Relaxed structures: Pt2Al with Pd on 5 of 16 Pt sites and Zn on 4 of 8 Al sites

The cell and atoms relaxed within their starting symmetry. The learned potential PET-MAD chose the sites of any additives.

The crystal (Al4Pd5Pt11Zn4), relaxed in r2SCAN:
{"group": "Pm", "cell": {"a": 5.424, "b": 3.95, "c": 16.266, "beta": 90.29}, "sites": [["Al", "1a", 0.3206, 0, 0.0904], ["Al", "1a", 0.6786, 0, 0.5902], ["Al", "1b", 0.0031, 0.5, 0.497], ["Al", "1b", 0.993, 0.5, 0.9965], ["Pd", "1b", 0.042, 0.5, 0.3371], ["Pd", "1b", 0.4249, 0.5, 0.6703], ["Pd", "1b", 0.4543, 0.5, 0.8354], ["Pd", "1b", 0.5448, 0.5, 0.3357], ["Pd", "1b", 0.5801, 0.5, 0.1712], ["Pt", "1a", 0.1927, 0, 0.5717], ["Pt", "1a", 0.2028, 0, 0.9297], ["Pt", "1a", 0.293, 0, 0.2475], ["Pt", "1a", 0.7122, 0, 0.7478], ["Pt", "1a", 0.7971, 0, 0.4302], ["Pt", "1a", 0.8061, 0, 0.0716], ["Pt", "1b", 0.0756, 0.5, 0.1533], ["Pt", "1b", 0.4949, 0.5, 0.0043], ["Pt", "1b", 0.4991, 0.5, 0.5032], ["Pt", "1b", 0.9269, 0.5, 0.6533], ["Pt", "1b", 0.9566, 0.5, 0.8379], ["Zn", "1a", 0.2023, 0, 0.7532], ["Zn", "1a", 0.2988, 0, 0.4089], ["Zn", "1a", 0.6981, 0, 0.9099], ["Zn", "1a", 0.802, 0, 0.2538]]}
